Relaxed structures: Ni(111) on CaSnO3(001) (orthorhombic perovskite structure)

The metal film is strained to fit the substrate, and the learned potential PET-MAD placed it. DFT then relaxed the substrate's upper half and the film's two nearest planes, with the rest of the film rigid.

The substrate's slab alone (16 Ca, 48 O and 16 Sn atoms), relaxed in r2SCAN+rVV10:
80
Lattice="5.6703 7.8699 0 -5.6703 7.8699 0 0 0 28.5408" pbc="T T F"
O -0.964 3.852 5.5
O -0.965 7.945 5.5
O 4.706 7.945 5.5
O -0.964 11.722 5.5
O -3.133 5.899 5.723
O 2.537 5.899 5.723
Ca 0.145 5.899 5.983
Ca 0.145 13.769 5.983
Ca 0.12 1.964 6.239
Ca 0.12 9.834 6.239
Sn -2.663 4.014 6.45
Sn -2.663 11.884 6.45
Sn -2.663 7.784 6.45
Sn 3.007 7.784 6.45
O -3.16 9.834 6.548
O 2.511 9.834 6.548
O 1.186 4.285 7.424
O -4.485 7.514 7.425
O 1.186 7.514 7.425
O 1.186 12.154 7.424
O -1.792 4.288 8.237
O -1.792 7.513 8.238
O 3.878 7.513 8.238
O -1.792 12.158 8.237
O -0.253 1.965 8.521
O -0.253 9.835 8.521
Sn 0.017 3.926 9.112
Sn -5.653 7.876 9.113
Sn 0.017 7.875 9.113
Sn 0.017 11.796 9.112
Ca -3.151 5.899 9.153
Ca 2.519 5.899 9.153
Ca -2.563 9.836 9.19
Ca 3.108 9.836 9.19
O 0.235 5.901 9.661
O 0.235 13.771 9.661
O 1.697 3.507 10.229
O -3.973 8.297 10.229
O 1.697 8.297 10.229
O 1.697 11.377 10.229
O -1.141 3.372 10.732
O -1.141 8.426 10.732
O 4.59 8.203 10.936
O -1.082 11.467 10.932
O -2.571 5.898 11.281
O 3.049 5.904 11.391
Ca -0.312 13.767 11.754
Ca 0.303 2.038 11.921
Sn -2.755 3.93 11.869
Sn 2.807 3.933 11.946
Sn -2.756 7.868 11.865
Sn 2.805 7.873 11.944
Ca 0.294 9.761 11.924
Ca -0.229 5.897 12.097
O -3.01 9.823 12.532
O 2.656 9.849 12.537
O -4.535 7.41 12.857
O 1.141 12.248 12.874
O 1.119 4.23 13.001
O 1.122 7.563 12.997
O -1.522 4.361 13.368
O -1.531 7.431 13.366
O 3.87 7.402 13.801
O -1.795 12.346 13.762
Sn 0.013 12.043 14.441
Sn 0.04 15.489 14.446
O 0.005 1.694 14.52
O -0.128 10.102 14.485
Ca 2.148 5.922 14.8
Sn -0.172 3.861 14.937
Sn -0.205 7.951 14.934
Ca 2.914 9.614 14.883
Ca -2.809 10.032 14.884
Ca -2.444 5.884 15.073
O -0.144 5.909 15.132
O 0.548 13.763 15.387
O 1.617 3.785 15.729
O 1.588 8.065 15.728
O -1.931 3.625 15.847
O -1.97 8.146 15.846

The substrate's slab alone (16 Ca, 48 O and 16 Sn atoms), relaxed in r2SCAN+rVV10:
80
Lattice="5.6703 7.8699 0 -5.6703 7.8699 0 0 0 28.5408" pbc="T T F"
O -0.964 3.852 5.5
O -0.965 7.945 5.5
O 4.706 7.945 5.5
O -0.964 11.722 5.5
O -3.133 5.899 5.723
O 2.537 5.899 5.723
Ca 0.145 5.899 5.983
Ca 0.145 13.769 5.983
Ca 0.12 1.964 6.239
Ca 0.12 9.834 6.239
Sn -2.663 4.014 6.45
Sn -2.663 11.884 6.45
Sn -2.663 7.784 6.45
Sn 3.007 7.784 6.45
O -3.16 9.834 6.548
O 2.511 9.834 6.548
O 1.186 4.285 7.424
O -4.485 7.514 7.425
O 1.186 7.514 7.425
O 1.186 12.154 7.424
O -1.792 4.288 8.237
O -1.792 7.513 8.238
O 3.878 7.513 8.238
O -1.792 12.158 8.237
O -0.253 1.965 8.521
O -0.253 9.835 8.521
Sn 0.017 3.926 9.112
Sn -5.653 7.876 9.113
Sn 0.017 7.875 9.113
Sn 0.017 11.796 9.112
Ca -3.151 5.899 9.153
Ca 2.519 5.899 9.153
Ca -2.563 9.836 9.19
Ca 3.108 9.836 9.19
O 0.235 5.901 9.661
O 0.235 13.771 9.661
O 1.697 3.507 10.229
O -3.973 8.297 10.229
O 1.697 8.297 10.229
O 1.697 11.377 10.229
O -1.137 3.491 10.815
O -1.137 8.311 10.815
O 4.533 8.311 10.815
O -1.137 11.361 10.815
O -2.594 5.901 11.375
O 3.076 5.901 11.375
Ca 0.279 1.966 11.85
Ca 0.279 9.836 11.85
Sn -2.813 3.925 11.928
Ca -0.311 5.901 11.89
Sn -2.813 7.877 11.928
Sn 2.857 7.877 11.928
Sn -2.813 11.795 11.928
Ca -0.311 13.771 11.89
O -3.088 9.836 12.524
O 2.583 9.836 12.524
O 1.049 4.291 12.804
O -4.621 7.511 12.804
O 1.049 7.511 12.804
O 1.049 12.161 12.804
O -1.643 4.288 13.614
O -1.643 7.515 13.614
O 4.027 7.515 13.614
O -1.643 12.158 13.614
O -0.322 1.966 14.498
O -0.322 9.836 14.498
Sn 0.178 4.016 14.592
Sn -5.492 7.786 14.591
Sn 0.178 7.786 14.591
Sn 0.178 11.886 14.592
Ca -2.71 9.836 14.803
Ca 2.961 9.836 14.803
Ca -2.685 5.901 15.055
Ca 2.985 5.901 15.055
O -0.292 5.901 15.319
O -0.292 13.771 15.319
O 1.878 3.855 15.54
O -3.793 7.948 15.54
O 1.878 7.948 15.54
O 1.878 11.725 15.54

The strained film alone (64 Ni atoms), relaxed in r2SCAN+rVV10:
64
Lattice="5.6703 7.8699 0 -5.6703 7.8699 0 0 0 28.5408" pbc="T T F"
Ni -0.511 1.464 17.698
Ni -1.929 3.432 17.698
Ni 0.552 3.924 17.698
Ni 3.033 4.415 17.698
Ni -3.346 5.399 17.698
Ni -0.865 5.891 17.698
Ni 1.615 6.383 17.698
Ni 4.096 6.875 17.698
Ni -4.764 7.367 17.698
Ni -2.283 7.859 17.698
Ni 0.198 8.35 17.698
Ni 2.678 8.842 17.698
Ni -3.701 9.826 17.698
Ni -1.22 10.318 17.698
Ni 1.261 10.81 17.698
Ni -0.157 12.777 17.698
Ni 0.583 2.446 19.627
Ni -0.835 4.413 19.627
Ni 1.646 4.905 19.627
Ni -2.253 6.38 19.627
Ni 0.228 6.872 19.627
Ni 2.709 7.364 19.627
Ni 5.19 7.856 19.627
Ni -3.67 8.348 19.627
Ni -1.189 8.84 19.627
Ni 1.291 9.332 19.627
Ni 3.772 9.824 19.627
Ni -2.607 10.807 19.627
Ni -0.126 11.299 19.627
Ni 2.354 11.791 19.627
Ni -1.544 13.267 19.627
Ni 0.937 13.758 19.627
Ni 0.605 0.976 21.561
Ni -0.812 2.944 21.561
Ni 1.668 3.436 21.561
Ni -2.23 4.911 21.561
Ni 0.251 5.403 21.561
Ni 2.731 5.895 21.561
Ni -3.648 6.879 21.561
Ni -1.167 7.371 21.561
Ni 1.314 7.862 21.561
Ni 3.795 8.354 21.561
Ni -2.585 9.338 21.561
Ni -0.104 9.83 21.561
Ni 2.377 10.322 21.561
Ni -1.521 11.798 21.561
Ni 0.96 12.289 21.561
Ni -0.458 14.257 21.561
Ni -0.694 1.468 23.562
Ni -2.112 3.436 23.562
Ni 0.369 3.928 23.562
Ni 2.85 4.42 23.562
Ni -3.529 5.403 23.562
Ni -1.049 5.895 23.562
Ni 1.432 6.387 23.562
Ni 3.913 6.879 23.562
Ni -4.947 7.371 23.562
Ni -2.466 7.863 23.562
Ni 0.014 8.354 23.562
Ni 2.495 8.846 23.562
Ni -3.884 9.83 23.562
Ni -1.403 10.322 23.562
Ni 1.078 10.814 23.562
Ni -0.34 12.781 23.562
